Relaxed structures from a DFT study of an O vacancy in amorphous InGaZnO4 (cooled at 270 K/ps)

They can include metastable forms and reference structures, such as a clean host or a free molecule. Learned potentials proposed many of the starting structures, and made any amorphous part.

A periodic cell (Ga24In24O95Zn24), relaxed in HSE06:
167
Lattice="12.8664 0 0 0 12.8664 0 0 0 12.8664" pbc="T T T"
In 7.476 0.401 0.006
Zn 2.238 5.846 0.143
O 4.073 6.486 0.106
O 6.763 6.895 0.403
Zn 9.647 10.721 0.622
O 9.753 6.713 0.671
O 11.813 4.488 0.842
Ga 3.252 9.145 1.019
Zn 10.625 0.573 1.144
Zn 8.874 3.006 1.054
Zn 8.132 8.093 1.131
O 5.003 1.216 1.2
O 8.166 11.757 1.226
Zn 3.708 12.684 1.213
O 3.947 10.845 1.331
In 3.526 2.767 1.39
Ga 0.253 3.302 1.438
O 5.258 4.02 1.435
O 1.97 4.266 1.409
O 12.426 1.501 1.486
In 0.169 10.068 1.493
O 2.212 1.099 1.71
O 7.785 1.578 1.745
Ga 10.613 5.577 1.813
Zn 5.136 6.401 1.832
O 1.723 8.815 2.041
O 10.998 9.95 2.076
O 4.418 8.366 2.223
Zn 6.141 2.334 2.296
O 9.248 4.428 2.372
Zn 7.903 12.672 2.91
O 10.2 0.174 2.984
O 8.289 8.486 3.021
O 0.406 11.648 3.038
O 11.178 6.726 3.14
In 4.938 10.312 3.138
In 0.764 0.933 3.235
O 3.739 5.854 3.217
Ga 2.202 4.666 3.28
Zn 11.333 11.547 3.331
O 0.529 3.365 3.396
O 6.623 6.242 3.361
Ga 7.848 4.832 3.502
In 10.262 8.649 3.589
O 6.083 11.934 3.577
O 3.447 3.245 3.691
O 1.249 6.184 3.67
In 2.754 7.772 3.661
O 6.617 3.436 3.783
Zn 4.991 4.645 4.088
Ga 7 7.886 4.228
Ga 12.516 6.638 4.426
O 3.2 10.173 4.375
Zn 1.681 11.259 4.559
O 8.071 0.637 4.715
O 5.698 9.068 4.651
O 2.171 0.476 4.791
In 10.105 1.194 4.825
O 12.268 1.221 4.837
O 10.691 10.46 4.762
O 0.103 8.373 4.927
Zn 3.562 1.846 5.097
O 10.564 3.187 5.146
Ga 12.458 3.295 5.078
O 8.343 4.966 5.233
Zn 7.12 2.297 5.259
O 12.335 5.19 5.622
O 10.528 8 5.608
In 6.313 12.226 5.613
O 5.459 1.302 5.721
O 3.063 7.731 5.703
O 5.517 4.945 5.965
O 7.616 7.535 5.964
Ga 11.748 9.522 6.055
O 7.703 10.813 6.147
Zn 9.493 11.314 6.104
In 4.154 9.458 6.189
O 0.427 11.39 6.159
In 0.775 0.636 6.412
O 0.912 2.778 6.376
Ga 9.463 4.035 6.456
Ga 7.093 5.818 6.504
Zn 1.372 7.896 6.488
O 9.888 0.328 6.821
O 8.226 2.69 6.849
O 3.583 2.648 6.948
Ga 9.478 7.321 6.903
O 4.767 11.457 6.915
Ga 4.538 4.301 7.344
O 0.091 9.134 7.447
O 10.759 10.573 7.408
Ga 12.282 5.367 7.475
O 8.768 5.646 7.474
In 7.325 9.452 7.574
In 5.285 1.493 7.81
O 10.809 3.999 7.8
O 5.437 8.797 7.758
O 2.725 9.895 7.797
Ga 1.055 10.743 7.838
Ga 8.626 1.229 7.911
Ga 1.951 3.275 7.872
O 0.768 6.64 7.862
O 7.044 0.295 8.071
O 2.981 4.828 8.086
O 11.036 6.692 8.081
Zn 11.176 12.391 8.103
O 1.959 12.506 8.07
O 12.388 1.111 8.206
O 8.959 8.433 8.231
O 6.16 6.057 8.264
Ga 3.708 11.673 8.471
O 5.639 3.412 8.562
O 0.342 4.148 8.631
Ga 11.862 2.819 8.761
Ga 5.309 7.525 9.021
In 12.31 8.045 9.088
Zn 9.815 10.112 9.137
O 4.482 0.368 9.27
Ga 6.616 4.699 9.442
In 1.996 6.014 9.428
Zn 1.112 0.609 9.53
O 2.08 2.315 9.53
In 9.706 5.74 9.471
O 7.823 10.361 9.514
O 9.202 1.395 9.636
O 3.599 7.32 9.564
O 0.809 10.474 9.716
Zn 6.953 12.063 9.716
O 8.317 4.247 9.777
In 2.615 9.129 9.862
O 10.74 11.818 9.888
O 3.712 10.83 10.142
O 11.071 9.136 10.326
O 1.049 7.716 10.376
O 11.401 2.85 10.535
O 6.009 8.088 10.648
O 11.376 6.036 10.846
Zn 8.427 2.694 10.931
O 8.8 7.032 10.858
Zn 7.822 8.853 10.854
O 12.856 0.275 11.021
In 10.743 0.747 10.988
O 5.742 5.239 10.976
O 1.645 4.883 11.144
Ga 2.237 3.125 11.168
In 12.23 10.9 11.213
In 4.753 0.852 11.287
O 6.564 2.019 11.507
O 6.305 12.282 11.489
In 12.361 4.386 11.574
Zn 2.663 11.135 11.785
Ga 5.476 6.874 11.903
In 10.571 7.85 11.937
O 3.838 2.827 11.994
O 2.986 0.133 12.128
O 2.581 9.119 12.17
Ga 1.052 7.795 12.318
O 0.836 2.749 12.396
In 5.881 3.751 12.393
Zn 8.284 5.888 12.365
O 8.034 4.03 12.534
O 8.913 9.176 12.544
O 9.496 1.503 12.555
O 12.401 8.858 12.635
O 10.953 11.972 12.684
O 0.887 11.318 12.831
In 0.932 0.59 12.857
